Relaxed structures from a DFT study of a free-standing (001) film of 6 cation layers cut from non-polar orthorhombic (Pbcn) HfO2; indexed on a 4.9 × 5.7 × 5.2 Å cell, with 2 H2O taken up on each face per 28 Å² cell

They can include metastable forms, forms that only their symmetry keeps from distorting, and reference structures, such as a clean host or a free molecule. Many lattices were held, and may come from another functional. Learned potentials proposed many of the starting structures, and made any amorphous part.

A film (8 H, 12 Hf and 28 O atoms), relaxed in r2SCAN+rVV10:
48
Lattice="4.8995 0 0 0 5.7082 0 0 0 31.3" pbc="T T F"
H 1.389 0.067 6.991
H 1.107 2.922 6.99
O 1.318 0.859 7.536
O 1.178 3.713 7.537
H 2.766 1.6 7.859
H 4.63 4.455 7.858
O 3.475 2.165 8.287
O 3.92 5.021 8.285
Hf 0.064 1.013 9.141
Hf 2.433 3.867 9.141
O 1.338 2.282 10.071
O 1.159 5.136 10.07
O 3.82 0.592 10.84
O 3.579 3.446 10.839
Hf 2.485 1.826 11.75
Hf 0.014 4.68 11.75
O 1.135 0.598 12.653
O 1.366 3.453 12.652
O 3.582 2.254 13.447
O 3.817 5.109 13.447
Hf 0.03 1.024 14.349
Hf 2.47 3.878 14.349
O 1.367 2.258 15.254
O 1.133 5.112 15.254
O 3.817 0.597 16.047
O 3.584 3.45 16.046
Hf 2.48 1.83 16.952
Hf 0.02 4.684 16.952
O 1.133 0.599 17.854
O 1.368 3.454 17.853
O 3.583 2.256 18.648
O 3.815 5.11 18.648
Hf 0.035 1.028 19.55
Hf 2.463 3.883 19.551
O 1.369 2.262 20.461
O 1.128 5.116 20.461
O 3.788 0.573 21.23
O 3.609 3.426 21.231
Hf 2.513 1.841 22.159
Hf 4.882 4.696 22.16
O 1.026 0.689 23.015
O 1.47 3.543 23.014
H 0.316 1.254 23.443
H 2.18 4.108 23.441
O 3.766 1.995 23.764
O 3.627 4.85 23.764
H 3.837 2.788 24.31
H 3.555 5.642 24.31

A film (8 H, 12 Hf and 28 O atoms), relaxed in r2SCAN+rVV10:
48
Lattice="4.8995 0 0 0 5.7082 0 0 0 31.6" pbc="T T F"
H 1.294 4.111 6.982
H 1.435 1.768 7.424
O 1.316 0.816 7.682
O 1.286 3.466 7.694
H 2.227 0.46 7.932
H 4.664 3.028 8.127
O 3.94 2.488 8.558
O 3.456 5.334 8.612
Hf 4.831 0.824 9.441
Hf 2.462 3.787 9.396
O 1.434 2.119 10.249
O 1.034 4.99 10.286
O 3.867 0.665 11.217
O 3.491 3.514 11.189
Hf 2.43 1.847 12.037
Hf 4.887 4.675 12.08
O 1.13 0.572 12.955
O 1.314 3.422 12.96
O 3.553 2.25 13.757
O 3.792 5.1 13.772
Hf 0.004 1.023 14.648
Hf 2.445 3.864 14.661
O 1.34 2.25 15.565
O 1.109 5.105 15.559
O 3.802 0.606 16.355
O 3.552 3.456 16.358
Hf 2.456 1.828 17.262
Hf 4.897 4.687 17.258
O 1.111 0.597 18.164
O 1.342 3.453 18.161
O 3.559 2.257 18.957
O 3.79 5.113 18.954
Hf 0.011 1.029 19.859
Hf 2.44 3.884 19.857
O 1.345 2.263 20.769
O 1.104 5.117 20.769
O 3.765 0.575 21.539
O 3.585 3.429 21.538
Hf 2.489 1.843 22.467
Hf 4.86 4.696 22.468
O 1.004 0.689 23.326
O 1.447 3.543 23.326
H 0.294 1.255 23.751
H 2.157 4.109 23.751
O 3.746 1.998 24.07
O 3.603 4.852 24.07
H 3.816 2.788 24.618
H 3.532 5.644 24.617

A film (8 H, 12 Hf and 28 O atoms), relaxed in r2SCAN+rVV10:
48
Lattice="4.8995 0 0 0 5.7082 0 0 0 31.6" pbc="T T F"
H 1.519 2.987 6.991
H 1.034 5.333 7.33
O 1.225 0.543 7.651
O 1.244 3.604 7.677
H 2.188 0.436 7.923
H 4.658 3.039 8.097
O 3.918 2.504 8.515
O 3.487 5.345 8.62
Hf 4.827 0.865 9.44
Hf 2.456 3.805 9.378
O 1.463 2.094 10.214
O 1.023 4.979 10.278
O 3.872 0.664 11.216
O 3.495 3.506 11.167
Hf 2.434 1.847 12.028
Hf 4.884 4.674 12.064
O 1.132 0.571 12.942
O 1.317 3.421 12.941
O 3.556 2.252 13.745
O 3.791 5.1 13.762
Hf 0.005 1.021 14.635
Hf 2.443 3.864 14.648
O 1.107 5.104 15.548
O 1.341 2.249 15.551
O 3.802 0.61 16.344
O 3.55 3.46 16.346
Hf 4.894 4.69 17.248
Hf 2.456 1.831 17.251
O 1.34 3.456 18.149
O 1.11 0.601 18.153
O 3.558 2.262 18.947
O 3.788 5.118 18.944
Hf 0.01 1.034 19.849
Hf 2.437 3.889 19.847
O 1.343 2.269 20.759
O 1.102 5.122 20.759
O 3.764 0.583 21.53
O 3.582 3.437 21.529
Hf 2.488 1.851 22.458
Hf 4.857 4.704 22.459
O 1.003 0.696 23.317
O 1.444 3.551 23.317
H 0.293 1.262 23.742
H 2.154 4.117 23.742
O 3.744 2.006 24.061
O 3.601 4.86 24.062
H 3.815 2.797 24.609
H 3.53 5.653 24.607
